Relaxed structures from a DFT study of these cases, among others:
- the reaction GaBr2* + F* + HBr(g) → GaBr3* + HF(g) at a top Ga atom (originally bonded to 3 F and 2 O) on fluorinated β-Ga2O3(010), with 11.6 F per nm²
- the reaction GaBr3* → Ga vacancy + GaBr3(g) at a top Ga atom (originally bonded to 3 F and 2 O) on fluorinated β-Ga2O3(010), with 11.6 F per nm²
- the reaction Ga* + 3 F* → Ga vacancy + GaF3(g) at a top Ga atom (originally bonded to 3 F and 2 O) on fluorinated β-Ga2O3(010), with 11.6 F per nm²
- the reaction Ga* + 3 F* + 3 HBr(g) → Ga vacancy + GaBr3(g) + 3 HF(g) at a top Ga atom (originally bonded to 3 F and 2 O) on fluorinated β-Ga2O3(010), with 11.6 F per nm²
- the vacancy left by removing a top Ga atom (originally bonded to 3 F and 2 O) and 3 F on fluorinated β-Ga2O3(010), with 11.6 F per nm²
- gaseous GaBr3
- the reaction GaBr2* + F* + SiBr4(g) → GaBr3* + SiFBr3(g) at a top Ga atom (originally bonded to 3 F and 2 O) on fluorinated β-Ga2O3(010), with 11.6 F per nm²
- the reaction Ga* + 3 F* + 3 SiBr4(g) → Ga vacancy + GaBr3(g) + 3 SiFBr3(g) at a top Ga atom (originally bonded to 3 F and 2 O) on fluorinated β-Ga2O3(010), with 11.6 F per nm²

They can include metastable forms and reference structures, such as a clean host or a free molecule. Learned potentials proposed many of the starting structures, and made any amorphous part.

A slab (3 Br, 29 F, 48 Ga and 56 O atoms), relaxed in r2SCAN+rVV10 with the first 48 atoms held:
136
Lattice="11.595 0 0 -2.9132 11.8541 0 0 0 30" pbc="T T F"
F 0.421 1.846 6.002
F 6.207 1.847 6.006
F 2.45 10.017 6.001
F 8.243 10.016 6
F 1.438 5.93 6.186
F 7.235 5.929 6.186
F 4.337 5.929 6.371
F 10.134 5.93 6.371
Ga 0.072 5.023 7.224
Ga 5.868 5.022 7.224
Ga 2.802 6.839 7.224
Ga 8.6 6.838 7.224
F 1.545 0.019 7.572
F 7.342 0.02 7.572
Ga 1.18 1.976 7.566
Ga 6.975 1.976 7.567
O 1.456 3.825 7.609
F 4.438 3.794 7.647
O 7.253 3.825 7.608
F 10.237 3.793 7.646
O 1.418 8.035 7.608
O 7.216 8.034 7.609
F -1.565 8.067 7.646
F 4.232 8.066 7.645
Ga 1.692 9.885 7.566
Ga 7.489 9.884 7.566
F 1.327 11.842 7.574
F 7.126 11.844 7.573
O 0.003 5.939 8.832
O 2.871 5.923 8.832
O 5.801 5.938 8.832
O 8.669 5.922 8.832
O 2.711 2.022 8.922
O 8.508 2.022 8.923
Ga 2.882 4.02 8.894
Ga 8.68 4.019 8.893
Ga -0.009 7.841 8.893
Ga 5.79 7.84 8.894
O 0.161 9.838 8.921
O 5.959 9.839 8.92
Ga 4.268 1.071 9.055
Ga 10.066 1.071 9.054
O 0.104 1.823 9.086
O 5.9 1.823 9.087
O 2.77 10.037 9.085
O 8.567 10.038 9.085
Ga -1.396 10.79 9.053
Ga 4.402 10.79 9.053
Ga -0.029 4.858 10.349
Ga 5.749 4.85 10.338
Ga 2.915 7.011 10.316
Ga 8.705 7.019 10.303
O 4.141 3.976 10.403
O 9.953 3.984 10.391
O -1.291 7.916 10.35
O 4.518 7.891 10.377
Ga 1.358 1.863 10.548
O 7.33 3.85 10.471
O 1.535 3.854 10.456
O 1.343 8.031 10.461
O 7.129 8.003 10.463
O 10.051 0.047 10.57
O 4.264 0.081 10.615
Ga 7.127 1.861 10.556
Ga 1.539 10.035 10.567
Ga 7.324 9.996 10.552
O -1.39 11.793 10.587
O 4.416 11.803 10.586
O 8.604 5.996 11.837
Ga -0.092 7.804 11.819
Ga 2.959 4.076 11.947
Ga 8.771 4.09 11.902
O 5.832 5.84 11.903
O 0.035 5.897 11.903
O 2.804 6.002 11.853
Ga 5.697 7.762 11.892
O 0.162 1.931 12.046
O 2.787 2.067 11.976
O 8.595 2.096 11.98
O 0.101 9.799 12.026
O 5.887 9.768 11.972
Ga 10.155 1.066 12.102
O 5.97 1.938 12.079
O 8.504 9.884 12.065
O 2.699 9.966 12.088
Ga -1.493 10.775 12.127
Ga 4.333 10.785 12.134
Ga 4.353 1.068 12.207
O -1.379 7.823 13.288
O 1.556 3.933 13.389
O 9.976 4.198 13.437
Ga 5.764 4.808 13.447
Ga 2.864 6.98 13.39
Ga 8.604 7 13.356
O 4.465 7.781 13.365
Ga 1.409 1.903 13.519
Ga 7.283 1.884 13.526
O 7.388 3.942 13.527
O 4.095 4.164 13.517
Ga 0.035 4.885 13.47
O 7.057 7.946 13.493
O 1.316 7.987 13.458
Ga 7.23 9.939 13.532
Ga 1.487 10.039 13.6
O -1.474 11.816 13.644
O 7.197 11.835 13.581
O 4.386 11.831 13.65
O 4.312 0.059 13.785
Ga -0.158 7.952 14.632
F -0.139 2.149 14.733
F 5.783 2.109 14.699
O 2.773 2.101 14.774
O 8.668 2.126 14.821
F 8.798 9.642 14.837
F 2.999 9.727 14.78
Ga 8.831 3.987 14.905
F 2.821 6.038 14.936
F 5.927 5.954 14.892
F 8.622 6.034 14.895
Ga 5.548 7.879 14.881
O 5.874 9.714 14.866
F -0.073 6.142 14.968
O 0.011 9.699 15.001
Ga 2.864 3.975 15.088
Ga 10.048 0.942 15.175
Ga -1.481 10.945 15.274
Ga 4.542 10.917 15.269
Ga 4.242 1.182 15.399
F 1.344 4.219 15.991
F 8.503 11.832 16.03
F 5.939 11.852 16.272
F 4.809 7.771 16.462
F 9.282 4.192 16.573
Br 4.417 3.466 16.896
Br 3.04 11.834 16.892
Br 2.544 0.044 17.128

A slab (3 Br, 29 F, 48 Ga and 56 O atoms), relaxed in r2SCAN+rVV10 with the first 48 atoms held:
136
Lattice="11.595 0 0 -2.9132 11.8541 0 0 0 30" pbc="T T F"
F 0.421 1.846 6.002
F 6.207 1.847 6.006
F 2.45 10.017 6.001
F 8.243 10.016 6
F 1.438 5.93 6.186
F 7.235 5.929 6.186
F 4.337 5.929 6.371
F 10.134 5.93 6.371
Ga 0.072 5.023 7.224
Ga 5.868 5.022 7.224
Ga 2.802 6.839 7.224
Ga 8.6 6.838 7.224
F 1.545 0.019 7.572
F 7.342 0.02 7.572
Ga 1.18 1.976 7.566
Ga 6.975 1.976 7.567
O 1.456 3.825 7.609
F 4.438 3.794 7.647
O 7.253 3.825 7.608
F 10.237 3.793 7.646
O 1.418 8.035 7.608
O 7.216 8.034 7.609
F -1.565 8.067 7.646
F 4.232 8.066 7.645
Ga 1.692 9.885 7.566
Ga 7.489 9.884 7.566
F 1.327 11.842 7.574
F 7.126 11.844 7.573
O 0.003 5.939 8.832
O 2.871 5.923 8.832
O 5.801 5.938 8.832
O 8.669 5.922 8.832
O 2.711 2.022 8.922
O 8.508 2.022 8.923
Ga 2.882 4.02 8.894
Ga 8.68 4.019 8.893
Ga -0.009 7.841 8.893
Ga 5.79 7.84 8.894
O 0.161 9.838 8.921
O 5.959 9.839 8.92
Ga 4.268 1.071 9.055
Ga 10.066 1.071 9.054
O 0.104 1.823 9.086
O 5.9 1.823 9.087
O 2.77 10.037 9.085
O 8.567 10.038 9.085
Ga -1.396 10.79 9.053
Ga 4.402 10.79 9.053
Ga -0.032 4.855 10.317
Ga 5.755 4.851 10.323
Ga 2.907 7.014 10.323
Ga 8.709 7.009 10.319
O 4.154 3.962 10.376
O 9.959 3.969 10.371
O -1.287 7.89 10.369
O 4.52 7.882 10.379
O 1.536 3.848 10.462
O 7.328 3.846 10.476
O 1.337 8.016 10.47
O 7.137 8.005 10.468
O 4.277 0.079 10.594
O 10.058 0.052 10.58
Ga 1.339 1.854 10.578
Ga 7.114 1.856 10.561
Ga 1.532 10.022 10.577
Ga 7.342 9.997 10.562
O -1.395 11.803 10.596
O 4.406 11.802 10.584
O 0.06 5.893 11.847
Ga 2.964 4.061 11.874
Ga 8.785 4.074 11.872
O 5.836 5.852 11.881
O 2.83 5.994 11.875
O 8.59 5.976 11.854
Ga -0.113 7.814 11.888
Ga 5.7 7.775 11.894
O 2.758 2.084 12.045
O 8.595 2.087 11.969
O 0.068 9.776 11.964
O 5.897 9.761 11.972
Ga 10.165 1.062 12.121
O 0.156 1.961 12.084
O 5.966 1.964 12.117
O 2.713 9.857 12.101
O 8.528 9.907 12.079
Ga 4.307 10.74 12.091
Ga 4.342 1.054 12.208
Ga -1.465 10.816 12.164
O 4.201 4.028 13.377
O 9.969 4.15 13.379
Ga 5.818 4.82 13.396
Ga 0.009 4.893 13.378
Ga 8.634 6.971 13.397
Ga 2.819 7.06 13.371
O -1.328 7.712 13.38
O 4.459 7.789 13.384
Ga 7.307 1.863 13.492
O 1.573 3.949 13.451
O 7.076 7.917 13.503
Ga 7.27 9.94 13.541
O 4.244 0.03 13.638
Ga 1.39 1.911 13.621
O 7.359 3.863 13.578
O 1.284 8 13.559
Ga 1.402 10.085 13.587
O 4.377 11.824 13.581
O 7.162 11.841 13.605
O 1.376 0.016 13.695
O 8.646 2.098 14.823
F -0.202 2.188 14.755
Ga 3.004 4.053 14.794
F 8.775 9.702 14.832
O -0.004 9.757 14.819
Ga 8.885 3.957 14.895
F 0.123 5.929 14.88
F 5.857 5.912 14.871
F 8.541 5.914 14.892
F 2.801 5.954 14.878
Ga -0.224 7.917 14.883
Ga 5.585 7.864 14.878
O 5.911 9.702 14.852
F 2.981 9.945 15.073
Ga 9.999 0.921 15.219
O 2.512 2.293 15.17
Ga 4.55 10.883 15.151
Ga -1.406 10.894 15.271
F 11.272 0.026 16.131
Br 5.819 1.479 16.07
F 4.019 4.016 16.29
F 5.63 11.851 16.285
F 4.802 7.755 16.434
F 9.58 4.068 16.487
F -0.96 7.743 16.454
Ga 3.545 1.961 16.694
Br -0.511 11.557 17.314
Br 3.337 2.582 18.878

A slab (3 Br, 29 F, 48 Ga and 56 O atoms), relaxed in r2SCAN+rVV10 with the first 48 atoms held:
136
Lattice="11.595 0 0 -2.9132 11.8541 0 0 0 30" pbc="T T F"
F 0.421 1.846 6.002
F 6.207 1.847 6.006
F 2.45 10.017 6.001
F 8.243 10.016 6
F 1.438 5.93 6.186
F 7.235 5.929 6.186
F 4.337 5.929 6.371
F 10.134 5.93 6.371
Ga 0.072 5.023 7.224
Ga 5.868 5.022 7.224
Ga 2.802 6.839 7.224
Ga 8.6 6.838 7.224
F 1.545 0.019 7.572
F 7.342 0.02 7.572
Ga 1.18 1.976 7.566
Ga 6.975 1.976 7.567
O 1.456 3.825 7.609
F 4.438 3.794 7.647
O 7.253 3.825 7.608
F 10.237 3.793 7.646
O 1.418 8.035 7.608
O 7.216 8.034 7.609
F -1.565 8.067 7.646
F 4.232 8.066 7.645
Ga 1.692 9.885 7.566
Ga 7.489 9.884 7.566
F 1.327 11.842 7.574
F 7.126 11.844 7.573
O 0.003 5.939 8.832
O 2.871 5.923 8.832
O 5.801 5.938 8.832
O 8.669 5.922 8.832
O 2.711 2.022 8.922
O 8.508 2.022 8.923
Ga 2.882 4.02 8.894
Ga 8.68 4.019 8.893
Ga -0.009 7.841 8.893
Ga 5.79 7.84 8.894
O 0.161 9.838 8.921
O 5.959 9.839 8.92
Ga 4.268 1.071 9.055
Ga 10.066 1.071 9.054
O 0.104 1.823 9.086
O 5.9 1.823 9.087
O 2.77 10.037 9.085
O 8.567 10.038 9.085
Ga -1.396 10.79 9.053
Ga 4.402 10.79 9.053
Ga -0.031 4.855 10.317
Ga 5.755 4.851 10.322
Ga 2.906 7.014 10.323
Ga 8.709 7.009 10.319
O 4.155 3.962 10.374
O 9.96 3.969 10.369
O -1.288 7.89 10.369
O 4.52 7.882 10.379
O 1.536 3.848 10.462
O 7.328 3.845 10.477
O 1.337 8.017 10.47
O 7.137 8.005 10.469
O 4.278 0.079 10.594
O 10.058 0.052 10.58
Ga 1.341 1.853 10.577
Ga 7.113 1.855 10.561
Ga 1.532 10.023 10.578
Ga 7.342 9.997 10.561
O -1.394 11.802 10.596
O 4.406 11.802 10.584
O 0.061 5.893 11.846
Ga 2.964 4.061 11.874
Ga 8.785 4.075 11.869
O 5.837 5.853 11.879
O 2.83 5.993 11.876
O 8.589 5.976 11.855
Ga -0.113 7.814 11.887
Ga 5.699 7.775 11.894
O 2.759 2.083 12.045
O 8.597 2.086 11.97
O 0.069 9.776 11.965
O 5.896 9.761 11.973
Ga 10.167 1.062 12.121
O 0.158 1.96 12.083
O 5.968 1.963 12.119
O 2.712 9.858 12.102
O 8.526 9.907 12.08
Ga 4.307 10.742 12.094
Ga 4.343 1.053 12.21
Ga -1.466 10.815 12.165
O 4.203 4.026 13.372
O 9.972 4.149 13.372
Ga 5.82 4.821 13.395
Ga 0.011 4.894 13.379
Ga 8.633 6.97 13.398
Ga 2.818 7.058 13.374
O -1.33 7.712 13.378
O 4.458 7.786 13.385
Ga 7.313 1.864 13.49
O 1.573 3.948 13.455
O 7.075 7.915 13.504
Ga 7.268 9.94 13.541
O 4.247 0.03 13.641
Ga 1.391 1.911 13.62
O 7.359 3.861 13.581
O 1.285 8.001 13.561
Ga 1.4 10.085 13.588
O 4.376 11.827 13.585
O 7.157 11.842 13.605
O 1.377 0.015 13.695
O 8.642 2.099 14.832
F -0.203 2.186 14.751
Ga 3.01 4.048 14.793
F 8.771 9.7 14.831
O -0.008 9.758 14.819
Ga 8.896 3.955 14.893
F 0.126 5.934 14.877
F 2.806 5.947 14.88
F 5.859 5.911 14.87
F 8.543 5.908 14.893
Ga -0.227 7.918 14.882
Ga 5.584 7.864 14.878
O 5.908 9.702 14.851
F 2.983 9.94 15.072
Ga 10 0.921 15.22
O 2.512 2.29 15.168
Ga 4.548 10.884 15.154
Ga -1.411 10.894 15.273
F 11.279 0.025 16.127
Br 5.814 1.441 16.112
F 4.054 3.999 16.269
F 5.638 11.848 16.286
F -0.974 7.745 16.449
F 4.804 7.752 16.435
F 9.648 4.066 16.459
Ga 3.538 1.953 16.696
Br -0.506 11.55 17.317
Br 3.257 2.626 18.855

A slab (3 Br, 29 F, 48 Ga and 56 O atoms), relaxed in r2SCAN+rVV10 with the first 48 atoms held:
136
Lattice="11.595 0 0 -2.9132 11.8541 0 0 0 30" pbc="T T F"
F 0.421 1.846 6.002
F 6.207 1.847 6.006
F 2.45 10.017 6.001
F 8.243 10.016 6
F 1.438 5.93 6.186
F 7.235 5.929 6.186
F 4.337 5.929 6.371
F 10.134 5.93 6.371
Ga 0.072 5.023 7.224
Ga 5.868 5.022 7.224
Ga 2.802 6.839 7.224
Ga 8.6 6.838 7.224
F 1.545 0.019 7.572
F 7.342 0.02 7.572
Ga 1.18 1.976 7.566
Ga 6.975 1.976 7.567
O 1.456 3.825 7.609
F 4.438 3.794 7.647
O 7.253 3.825 7.608
F 10.237 3.793 7.646
O 1.418 8.035 7.608
O 7.216 8.034 7.609
F -1.565 8.067 7.646
F 4.232 8.066 7.645
Ga 1.692 9.885 7.566
Ga 7.489 9.884 7.566
F 1.327 11.842 7.574
F 7.126 11.844 7.573
O 0.003 5.939 8.832
O 2.871 5.923 8.832
O 5.801 5.938 8.832
O 8.669 5.922 8.832
O 2.711 2.022 8.922
O 8.508 2.022 8.923
Ga 2.882 4.02 8.894
Ga 8.68 4.019 8.893
Ga -0.009 7.841 8.893
Ga 5.79 7.84 8.894
O 0.161 9.838 8.921
O 5.959 9.839 8.92
Ga 4.268 1.071 9.055
Ga 10.066 1.071 9.054
O 0.104 1.823 9.086
O 5.9 1.823 9.087
O 2.77 10.037 9.085
O 8.567 10.038 9.085
Ga -1.396 10.79 9.053
Ga 4.402 10.79 9.053
Ga 5.736 4.848 10.327
Ga -0.032 4.856 10.336
Ga 8.711 7.004 10.324
O 4.131 3.983 10.418
O 9.946 3.981 10.386
Ga 2.913 6.982 10.355
O -1.289 7.901 10.373
O 4.516 7.882 10.377
O 1.532 3.855 10.454
O 7.324 3.861 10.485
O 1.343 7.998 10.464
O 7.138 8.01 10.481
Ga 1.524 10.002 10.537
O 10.045 0.038 10.564
O 4.275 0.058 10.582
Ga 1.351 1.864 10.552
Ga 7.125 1.879 10.564
Ga 7.347 9.987 10.556
O -1.395 11.796 10.585
O 4.423 11.823 10.567
Ga 8.792 4.081 11.91
O 0.021 5.895 11.88
O 5.849 5.881 11.873
O 2.849 5.984 11.919
O 8.631 6.004 11.888
Ga -0.094 7.798 11.881
Ga 5.667 7.794 11.898
O 0.131 1.962 12.035
O 2.789 2.074 11.982
O 8.567 2.092 12.003
Ga 2.938 4.072 11.985
O 0.107 9.775 11.958
O 5.897 9.787 11.986
O 2.773 9.875 12.012
Ga 4.345 1.056 12.148
Ga 10.137 1.091 12.063
O 5.96 1.927 12.088
O 8.509 9.916 12.096
Ga -1.466 10.784 12.145
Ga 4.34 10.808 12.091
O 1.556 3.882 13.395
O 4.284 3.971 13.443
O 10.021 4.086 13.415
Ga 0.064 4.884 13.428
Ga 5.847 4.882 13.394
Ga 8.655 7.05 13.392
O 4.461 7.796 13.395
O -1.351 7.91 13.383
Ga 1.393 1.988 13.509
O 7.405 3.917 13.541
Ga 2.85 6.929 13.509
O 1.291 7.956 13.506
O 7.084 7.976 13.537
Ga 1.582 9.918 13.478
Ga 7.224 9.989 13.525
O 1.429 0.04 13.598
O 10.099 0.047 13.582
Ga 7.182 1.887 13.579
O 1.389 11.805 13.604
O 4.343 11.828 13.624
Ga -0.197 8.085 14.838
Ga -0.088 11.748 14.826
O 2.742 1.799 14.906
F -0.058 2.112 14.909
F 5.722 2.13 14.851
O 8.556 2.098 14.93
Ga 8.867 3.988 14.883
F 5.924 5.951 14.88
F 8.594 5.96 14.867
F 0.016 6.06 14.853
Ga 5.584 7.901 14.884
F 2.998 9.729 14.873
O 5.922 9.782 14.901
O 0.279 9.899 14.87
Ga 4.036 3.053 15.036
F 2.842 5.971 14.973
F 8.633 9.844 14.979
Ga 10.028 1.08 15.091
Ga 4.459 10.822 15.179
F 7.533 11.832 16.446
F 4.318 3.847 16.54
F 9.607 4.117 16.457
F 4.879 7.825 16.475
F 4.294 11.757 16.621
Ga 8.757 10.157 16.804
Br -1.305 7.947 16.911
Br -1.068 11.682 17.2
Br 7.316 9.349 18.318

A molecule (6 Br and 2 Ga atoms), relaxed in r2SCAN+rVV10:
8
pbc="F F F"
Ga 0.37 0.29 1.613
Br -0.025 2.146 2.836
Br 1.385 -1.536 2.471
Br 1.478 0.916 -0.5
Ga -0.387 -0.252 -1.616
Br -1.406 1.156 -3.056
Br 0.288 -2.322 -2.214
Br -1.702 -0.399 0.466
